Relaxed point defects in HfNb3C4 (Pm-3m)

Each is one defect in a periodic cell, named by the atoms that it adds and removes. Nearby atoms may have rearranged, and its site needn't be the most stable one. Unless it was free, the lattice is the bulk crystal's, which may come from another functional.

Be in place of one C atom (BeC35Hf9Nb27), relaxed in r2SCAN:
72
Lattice="0 -4.5175 -9.035 -9.035 0 4.5175 -4.5175 9.035 0" pbc="T T T"
Nb -4.507 -2.262 -6.774
C -2.273 -2.257 -6.781
Nb -6.783 0.006 -6.773
C -4.518 0.004 -6.776
Nb -2.257 0.01 -6.773
C -6.776 2.259 -6.776
Nb -4.524 2.262 -6.77
Nb -6.776 4.511 -6.776
C -4.525 4.509 -6.776
Nb -6.779 -2.261 -4.608
C -9.043 -2.259 -4.525
C -4.51 -2.26 -4.524
Nb -2.259 -2.259 -4.518
C -0.007 -2.258 -4.511
Hf -9.031 -0.006 -4.51
C -6.777 0.008 -4.526
Hf -4.524 -0.008 -4.513
C -2.26 0.004 -4.517
Nb -11.29 2.261 -4.528
C -9.035 2.257 -4.521
Nb -6.777 2.258 -4.524
C -4.518 2.259 -4.518
Nb -2.258 2.259 -4.511
Hf -13.545 4.522 -4.511
C -11.293 4.511 -4.525
Hf -9.041 4.523 -4.512
C -6.775 4.514 -4.518
Hf -4.511 4.525 -4.522
Nb -9.126 -2.261 -2.256
Be -6.776 -2.259 -2.259
C -9.041 0.007 -2.258
C -4.51 0.008 -2.259
Nb -2.259 0.006 -2.259
Nb -6.779 0.091 -2.261
C -11.298 2.245 -2.261
Nb -9.035 2.259 -2.259
C -6.772 2.273 -2.257
Nb -4.511 2.256 -2.265
C -2.259 2.259 -2.259
Nb -11.291 4.427 -2.256
C -9.029 4.51 -2.26
Nb -6.778 4.507 -2.262
C -4.517 4.514 -2.259
Nb -8.944 6.779 -2.261
C -6.762 6.774 -2.254
Nb -4.528 6.78 -2.261
Hf -9.029 -0.006 -0.006
C -6.777 0.006 0.007
Hf -4.525 -0.004 -0.006
C -2.259 0 0
C -9.035 2.26 0.004
Nb -6.78 2.257 0.01
C -4.514 2.259 0
Nb -2.256 2.252 -0.006
C -11.293 4.51 0.008
Hf -9.039 4.524 -0.008
C -6.776 4.518 0.004
Hf -4.518 4.518 0
C -2.259 4.517 -0.004
C -9.027 6.777 0.008
Nb -6.779 6.783 0.006
C -4.521 6.776 0
Nb -11.291 6.779 0.091
C -6.774 2.263 2.245
C -9.039 0 2.26
Nb -6.776 0 2.259
C -4.514 0 2.257
Nb -9.041 2.258 2.259
Nb -11.287 4.511 2.256
C -9.035 4.518 2.259
C -11.296 6.772 2.273
Nb -9.029 6.777 2.258
